Relaxed surfaces of NbVAs2O10 (P4/n)

Miller indices refer to the conventional cell with roughly a = 6.3 Å, c = 8.3 Å. A slab's termination, or an adsorbate's site, needn't be the most stable one. Unless it was free, the lattice is the bulk crystal's, which may come from another functional.

A (001) slab (8 As, 4 Nb, 40 O and 4 V atoms), relaxed in r2SCAN+rVV10:
56
Lattice="6.3276 0 0 0 6.3276 0 0 0 32.893" pbc="T T F"
O 4.746 4.746 7.382
V 4.746 4.746 8.932
O 4.318 0.273 9.171
O 5.174 2.891 9.171
O 2.891 4.318 9.171
O 0.273 5.174 9.171
As 4.746 1.582 10.118
As 1.582 4.746 10.118
O 6.049 1.165 11.106
O 3.442 1.998 11.106
O 1.165 3.442 11.106
O 1.998 6.049 11.106
O 4.746 4.746 11.324
Nb 1.582 1.582 11.613
Nb 4.746 4.746 13.055
O 1.582 1.582 13.347
O 4.311 0.307 13.454
O 5.18 2.857 13.454
O 2.857 4.311 13.454
O 0.307 5.18 13.454
As 4.746 1.582 14.455
As 1.582 4.746 14.455
O 6.076 1.157 15.391
O 3.416 2.007 15.391
O 1.157 3.416 15.391
O 2.007 6.076 15.391
V 1.582 1.582 15.627
O 4.746 4.746 15.669
O 1.582 1.582 17.224
V 4.746 4.746 17.266
O 4.32 0.252 17.502
O 5.171 2.912 17.502
O 2.912 4.32 17.502
O 0.252 5.171 17.502
As 4.746 1.582 18.438
As 1.582 4.746 18.438
O 6.02 1.147 19.439
O 3.471 2.016 19.439
O 1.147 3.471 19.439
O 2.016 6.02 19.439
O 4.746 4.746 19.546
Nb 1.582 1.582 19.838
Nb 4.746 4.746 21.28
O 1.582 1.582 21.569
O 4.329 0.279 21.787
O 5.162 2.885 21.787
O 2.885 4.329 21.787
O 0.279 5.162 21.787
As 4.746 1.582 22.775
As 1.582 4.746 22.775
O 6.055 1.154 23.722
O 3.436 2.01 23.722
O 1.154 3.436 23.722
O 2.01 6.055 23.722
V 1.582 1.582 23.961
O 1.582 1.582 25.511

A (001) slab (12 As, 6 Nb, 60 O and 6 V atoms), relaxed in r2SCAN+rVV10 with the first 32 atoms held:
84
Lattice="6.3276 0 0 0 6.3276 0 0 0 41.1937" pbc="T T F"
V 1.582 1.582 15.608
O 4.746 4.746 15.691
O 1.582 1.582 17.202
V 4.746 4.746 17.285
O 4.327 0.251 17.519
O 5.164 2.912 17.519
O 2.912 4.327 17.519
O 0.251 5.164 17.519
As 4.746 1.582 18.452
As 1.582 4.746 18.452
O 6.027 1.154 19.445
O 3.464 2.01 19.445
O 1.154 3.464 19.445
O 2.01 6.027 19.445
O 4.746 4.746 19.605
Nb 1.582 1.582 19.853
Nb 4.746 4.746 21.341
O 1.582 1.582 21.589
O 4.318 0.3 21.749
O 5.174 2.864 21.749
O 2.864 4.318 21.749
O 0.3 5.174 21.749
As 4.746 1.582 22.741
As 1.582 4.746 22.741
O 6.076 1.164 23.675
O 3.415 2 23.675
O 1.164 3.415 23.675
O 2 6.076 23.675
V 1.582 1.582 23.909
O 4.746 4.746 23.991
O 1.582 1.582 25.503
V 4.746 4.746 25.585
O 4.746 4.746 7.371
V 4.746 4.746 8.921
O 4.318 0.273 9.16
O 5.173 2.891 9.16
O 2.891 4.318 9.16
O 0.273 5.173 9.16
As 4.746 1.582 10.107
As 1.582 4.746 10.107
O 6.049 1.166 11.095
O 3.442 1.998 11.095
O 1.166 3.442 11.095
O 1.998 6.049 11.095
O 4.746 4.746 11.312
Nb 1.582 1.582 11.601
Nb 4.746 4.746 13.044
O 1.582 1.582 13.336
O 4.311 0.306 13.444
O 5.181 2.858 13.444
O 2.858 4.311 13.444
O 0.306 5.181 13.444
As 4.746 1.582 14.444
As 1.582 4.746 14.444
O 6.073 1.156 15.381
O 3.418 2.008 15.381
O 1.156 3.418 15.381
O 2.008 6.073 15.381
O 4.32 0.254 25.813
O 5.172 2.909 25.813
O 2.909 4.32 25.813
O 0.254 5.172 25.813
As 4.746 1.582 26.749
As 1.582 4.746 26.749
O 6.021 1.147 27.75
O 3.47 2.017 27.75
O 1.147 3.47 27.75
O 2.017 6.021 27.75
O 4.746 4.746 27.857
Nb 1.582 1.582 28.15
Nb 4.746 4.746 29.592
O 1.582 1.582 29.882
O 4.329 0.278 30.099
O 5.162 2.885 30.099
O 2.885 4.329 30.099
O 0.278 5.162 30.099
As 4.746 1.582 31.087
As 1.582 4.746 31.087
O 6.055 1.154 32.034
O 3.436 2.01 32.034
O 1.154 3.436 32.034
O 2.01 6.055 32.034
V 1.582 1.582 32.272
O 1.582 1.582 33.823
